Relaxed surfaces of PdHgZn17Te18 (Pmn21)

Miller indices refer to the conventional cell with roughly a = 13.1 Å, b = 26.1 Å, c = 6.2 Å. A slab's termination, or an adsorbate's site, needn't be the most stable one. Unless it was free, the lattice is the bulk crystal's, which may come from another functional.

A (010) slab with O added as an adsorbate (2 Hg, 1 O, 2 Pd, 36 Te and 34 Zn atoms), relaxed in r2SCAN with the first 61 atoms held:
75
Lattice="6.1554 0 0 0 13.056 0 0 0 38.222" pbc="T T F"
Te 2.906 0 5.706
Te 2.909 4.23 5.715
Te 2.909 8.826 5.715
Hg 4.254 6.528 6.448
Zn 4.238 2.2 6.47
Zn 4.238 10.856 6.47
Pd 5.323 0 6.939
Zn 1.617 0 8.01
Zn 1.696 4.347 8.037
Zn 1.696 8.709 8.037
Te 0.071 2.242 8.275
Te 0.185 6.528 8.257
Te 0.071 10.814 8.275
Te 3.098 0 10.262
Te 3.146 4.36 10.292
Te 3.146 8.696 10.292
Zn 4.639 2.163 10.394
Zn 4.697 6.528 10.364
Zn 4.639 10.893 10.394
Zn 1.59 0 12.444
Zn 1.59 4.354 12.449
Zn 1.59 8.702 12.449
Te 0.061 2.176 12.509
Te 0.065 6.528 12.512
Te 0.061 10.88 12.509
Te 3.135 0 14.613
Te 3.133 4.35 14.617
Te 3.133 8.706 14.617
Zn 4.664 2.175 14.655
Zn 4.656 6.528 14.654
Zn 4.664 10.881 14.655
Zn 1.589 0 16.768
Te 0.059 2.175 16.799
Zn 1.586 4.352 16.77
Te 0.057 6.528 16.797
Zn 1.586 8.704 16.77
Te 0.059 10.881 16.799
Te 3.135 0 18.925
Te 3.137 4.353 18.923
Te 3.137 8.703 18.923
Zn 4.663 2.176 18.952
Zn 4.666 6.528 18.954
Zn 4.663 10.88 18.952
Zn 1.578 0 21.068
Te 0.056 2.178 21.105
Zn 1.586 4.353 21.067
Te 0.057 6.528 21.109
Zn 1.586 8.703 21.067
Te 0.056 10.878 21.105
Te 3.143 0 23.21
Te 3.139 4.352 23.213
Te 3.139 8.704 23.213
Zn 4.668 2.174 23.273
Zn 4.667 6.528 23.278
Zn 4.668 10.882 23.273
Zn 1.561 4.365 25.328
Zn 1.561 8.691 25.328
Zn 1.619 0 25.358
Te 0.068 2.168 25.43
Te 0.068 10.888 25.43
Te 0.02 6.528 25.46
Te 3.339 4.388 27.3
Te 3.191 13.039 27.447
Te 3.068 8.679 27.5
Zn 4.71 2.156 27.656
Zn 4.769 6.662 27.722
Zn 4.665 10.805 27.667
O 2.412 4.756 28.968
Pd 1.743 7.008 29.033
Hg 1.125 0.117 29.226
Zn 0.766 9.032 29.546
Zn 0.689 4.397 29.636
Te 5.685 2.198 30.08
Te 5.649 11.077 30.098
Te 5.567 6.568 30.209

A (010) slab with O added as an adsorbate (2 Hg, 1 O, 2 Pd, 36 Te and 34 Zn atoms), relaxed in r2SCAN with the first 61 atoms held:
75
Lattice="6.1554 0 0 0 13.056 0 0 0 38.222" pbc="T T F"
Te 2.906 0 5.706
Te 2.909 4.23 5.715
Te 2.909 8.826 5.715
Hg 4.254 6.528 6.448
Zn 4.238 2.2 6.47
Zn 4.238 10.856 6.47
Pd 5.323 0 6.939
Zn 1.617 0 8.01
Zn 1.696 4.347 8.037
Zn 1.696 8.709 8.037
Te 0.071 2.242 8.275
Te 0.185 6.528 8.257
Te 0.071 10.814 8.275
Te 3.098 0 10.262
Te 3.146 4.36 10.292
Te 3.146 8.696 10.292
Zn 4.639 2.163 10.394
Zn 4.697 6.528 10.364
Zn 4.639 10.893 10.394
Zn 1.59 0 12.444
Zn 1.59 4.354 12.449
Zn 1.59 8.702 12.449
Te 0.061 2.176 12.509
Te 0.065 6.528 12.512
Te 0.061 10.88 12.509
Te 3.135 0 14.613
Te 3.133 4.35 14.617
Te 3.133 8.706 14.617
Zn 4.664 2.175 14.655
Zn 4.656 6.528 14.654
Zn 4.664 10.881 14.655
Zn 1.589 0 16.768
Te 0.059 2.175 16.799
Zn 1.586 4.352 16.77
Te 0.057 6.528 16.797
Zn 1.586 8.704 16.77
Te 0.059 10.881 16.799
Te 3.135 0 18.925
Te 3.137 4.353 18.923
Te 3.137 8.703 18.923
Zn 4.663 2.176 18.952
Zn 4.666 6.528 18.954
Zn 4.663 10.88 18.952
Zn 1.578 0 21.068
Te 0.056 2.178 21.105
Zn 1.586 4.353 21.067
Te 0.057 6.528 21.109
Zn 1.586 8.703 21.067
Te 0.056 10.878 21.105
Te 3.143 0 23.21
Te 3.139 4.352 23.213
Te 3.139 8.704 23.213
Zn 4.668 2.174 23.273
Zn 4.667 6.528 23.278
Zn 4.668 10.882 23.273
Zn 1.561 4.365 25.328
Zn 1.561 8.691 25.328
Zn 1.619 0 25.358
Te 0.068 2.168 25.43
Te 0.068 10.888 25.43
Te 0.02 6.528 25.46
Te 3.265 0.057 27.453
Te 3.074 4.315 27.491
Te 3.089 8.726 27.509
Zn 4.777 2.305 27.666
Zn 4.702 6.421 27.65
Zn 4.717 10.894 27.685
Hg 1.174 0.108 29.245
Zn 1.059 8.891 29.293
Pd 2.554 6.836 29.409
Zn 1.532 4.178 29.815
Te 6.024 6.624 29.901
Te 5.943 2.348 30.023
Te 5.909 10.91 30.015
O 2.562 5.407 30.715

A (010) slab with S added as an adsorbate (2 Hg, 2 Pd, 1 S, 36 Te and 34 Zn atoms), relaxed in r2SCAN with the first 61 atoms held:
75
Lattice="6.1554 0 0 0 13.056 0 0 0 38.222" pbc="T T F"
Te 2.906 0 5.706
Te 2.909 4.23 5.715
Te 2.909 8.826 5.715
Hg 4.254 6.528 6.448
Zn 4.238 2.2 6.47
Zn 4.238 10.856 6.47
Pd 5.323 0 6.939
Zn 1.617 0 8.01
Zn 1.696 4.347 8.037
Zn 1.696 8.709 8.037
Te 0.071 2.242 8.275
Te 0.185 6.528 8.257
Te 0.071 10.814 8.275
Te 3.098 0 10.262
Te 3.146 4.36 10.292
Te 3.146 8.696 10.292
Zn 4.639 2.163 10.394
Zn 4.697 6.528 10.364
Zn 4.639 10.893 10.394
Zn 1.59 0 12.444
Zn 1.59 4.354 12.449
Zn 1.59 8.702 12.449
Te 0.061 2.176 12.509
Te 0.065 6.528 12.512
Te 0.061 10.88 12.509
Te 3.135 0 14.613
Te 3.133 4.35 14.617
Te 3.133 8.706 14.617
Zn 4.664 2.175 14.655
Zn 4.656 6.528 14.654
Zn 4.664 10.881 14.655
Zn 1.589 0 16.768
Te 0.059 2.175 16.799
Zn 1.586 4.352 16.77
Te 0.057 6.528 16.797
Zn 1.586 8.704 16.77
Te 0.059 10.881 16.799
Te 3.135 0 18.925
Te 3.137 4.353 18.923
Te 3.137 8.703 18.923
Zn 4.663 2.176 18.952
Zn 4.666 6.528 18.954
Zn 4.663 10.88 18.952
Zn 1.578 0 21.068
Te 0.056 2.178 21.105
Zn 1.586 4.353 21.067
Te 0.057 6.528 21.109
Zn 1.586 8.703 21.067
Te 0.056 10.878 21.105
Te 3.143 0 23.21
Te 3.139 4.352 23.213
Te 3.139 8.704 23.213
Zn 4.668 2.174 23.273
Zn 4.667 6.528 23.278
Zn 4.668 10.882 23.273
Zn 1.561 4.365 25.328
Zn 1.561 8.691 25.328
Zn 1.619 0 25.358
Te 0.068 2.168 25.43
Te 0.068 10.888 25.43
Te 0.02 6.528 25.46
Te 3.107 4.302 27.45
Te 3.245 0.04 27.456
Te 3.118 8.819 27.488
Zn 4.745 2.234 27.632
Zn 4.659 6.461 27.629
Zn 4.753 10.917 27.694
Hg 1.156 0.15 29.263
Pd 2.8 7.147 29.436
Zn 1.005 8.841 29.429
Zn 1.526 4.258 29.539
Te 5.93 2.43 29.954
Te 5.911 10.963 30.036
Te 5.522 6.82 30.134
S 1.758 5.878 31.067

A (010) slab with S added as an adsorbate (2 Hg, 2 Pd, 1 S, 36 Te and 34 Zn atoms), relaxed in r2SCAN with the first 61 atoms held:
75
Lattice="6.1554 0 0 0 13.056 0 0 0 38.222" pbc="T T F"
Te 2.906 0 5.706
Te 2.909 4.23 5.715
Te 2.909 8.826 5.715
Hg 4.254 6.528 6.448
Zn 4.238 2.2 6.47
Zn 4.238 10.856 6.47
Pd 5.323 0 6.939
Zn 1.617 0 8.01
Zn 1.696 4.347 8.037
Zn 1.696 8.709 8.037
Te 0.071 2.242 8.275
Te 0.185 6.528 8.257
Te 0.071 10.814 8.275
Te 3.098 0 10.262
Te 3.146 4.36 10.292
Te 3.146 8.696 10.292
Zn 4.639 2.163 10.394
Zn 4.697 6.528 10.364
Zn 4.639 10.893 10.394
Zn 1.59 0 12.444
Zn 1.59 4.354 12.449
Zn 1.59 8.702 12.449
Te 0.061 2.176 12.509
Te 0.065 6.528 12.512
Te 0.061 10.88 12.509
Te 3.135 0 14.613
Te 3.133 4.35 14.617
Te 3.133 8.706 14.617
Zn 4.664 2.175 14.655
Zn 4.656 6.528 14.654
Zn 4.664 10.881 14.655
Zn 1.589 0 16.768
Te 0.059 2.175 16.799
Zn 1.586 4.352 16.77
Te 0.057 6.528 16.797
Zn 1.586 8.704 16.77
Te 0.059 10.881 16.799
Te 3.135 0 18.925
Te 3.137 4.353 18.923
Te 3.137 8.703 18.923
Zn 4.663 2.176 18.952
Zn 4.666 6.528 18.954
Zn 4.663 10.88 18.952
Zn 1.578 0 21.068
Te 0.056 2.178 21.105
Zn 1.586 4.353 21.067
Te 0.057 6.528 21.109
Zn 1.586 8.703 21.067
Te 0.056 10.878 21.105
Te 3.143 0 23.21
Te 3.139 4.352 23.213
Te 3.139 8.704 23.213
Zn 4.668 2.174 23.273
Zn 4.667 6.528 23.278
Zn 4.668 10.882 23.273
Zn 1.561 4.365 25.328
Zn 1.561 8.691 25.328
Zn 1.619 0 25.358
Te 0.068 2.168 25.43
Te 0.068 10.888 25.43
Te 0.02 6.528 25.46
Zn 4.41 6.525 27.428
Te 3.066 4.288 27.491
Te 3.067 8.762 27.492
Te 3.266 13.054 27.476
Zn 4.769 2.209 27.685
Zn 4.773 10.841 27.686
Hg 1.153 0 29.293
Zn 1.33 4.335 29.467
Zn 1.345 8.694 29.477
Te 5.8 6.522 29.702
Te 5.994 2.32 30.01
Te 6.013 10.726 30.004
Pd 2.105 6.506 30.511
S 4.17 6.504 31.467

A (010) slab (2 Hg, 2 Pd, 36 Te and 34 Zn atoms), relaxed in r2SCAN with the first 61 atoms held:
74
Lattice="6.1554 0 0 0 13.056 0 0 0 38.222" pbc="T T F"
Te 2.906 0 5.706
Te 2.909 4.23 5.715
Te 2.909 8.826 5.715
Hg 4.254 6.528 6.448
Zn 4.238 2.2 6.47
Zn 4.238 10.856 6.47
Pd 5.323 0 6.939
Zn 1.617 0 8.01
Zn 1.696 4.347 8.037
Zn 1.696 8.709 8.037
Te 0.071 2.242 8.275
Te 0.185 6.528 8.257
Te 0.071 10.814 8.275
Te 3.098 0 10.262
Te 3.146 4.36 10.292
Te 3.146 8.696 10.292
Zn 4.639 2.163 10.394
Zn 4.697 6.528 10.364
Zn 4.639 10.893 10.394
Zn 1.59 0 12.444
Zn 1.59 4.354 12.449
Zn 1.59 8.702 12.449
Te 0.061 2.176 12.509
Te 0.065 6.528 12.512
Te 0.061 10.88 12.509
Te 3.135 0 14.613
Te 3.133 4.35 14.617
Te 3.133 8.706 14.617
Zn 4.664 2.175 14.655
Zn 4.656 6.528 14.654
Zn 4.664 10.881 14.655
Zn 1.589 0 16.768
Te 0.059 2.175 16.799
Zn 1.586 4.352 16.77
Te 0.057 6.528 16.797
Zn 1.586 8.704 16.77
Te 0.059 10.881 16.799
Te 3.135 0 18.925
Te 3.137 4.353 18.923
Te 3.137 8.703 18.923
Zn 4.663 2.176 18.952
Zn 4.666 6.528 18.954
Zn 4.663 10.88 18.952
Zn 1.578 0 21.068
Te 0.056 2.178 21.105
Zn 1.586 4.353 21.067
Te 0.057 6.528 21.109
Zn 1.586 8.703 21.067
Te 0.056 10.878 21.105
Te 3.143 0 23.21
Te 3.139 4.352 23.213
Te 3.139 8.704 23.213
Zn 4.668 2.174 23.273
Zn 4.667 6.528 23.278
Zn 4.668 10.882 23.273
Zn 1.561 4.365 25.328
Zn 1.561 8.691 25.328
Zn 1.619 0 25.358
Te 0.068 2.168 25.43
Te 0.068 10.888 25.43
Te 0.02 6.528 25.46
Te 3.147 4.286 27.449
Te 3.147 8.772 27.447
Te 3.265 0.001 27.465
Zn 4.774 2.184 27.686
Zn 4.693 6.528 27.708
Zn 4.775 10.874 27.685
Pd 2.253 6.526 28.791
Zn 1.159 8.728 29.249
Hg 1.178 0.003 29.272
Zn 1.156 4.33 29.254
Te 5.984 2.299 30.009
Te 5.981 6.533 30.013
Te 5.989 10.761 30.008
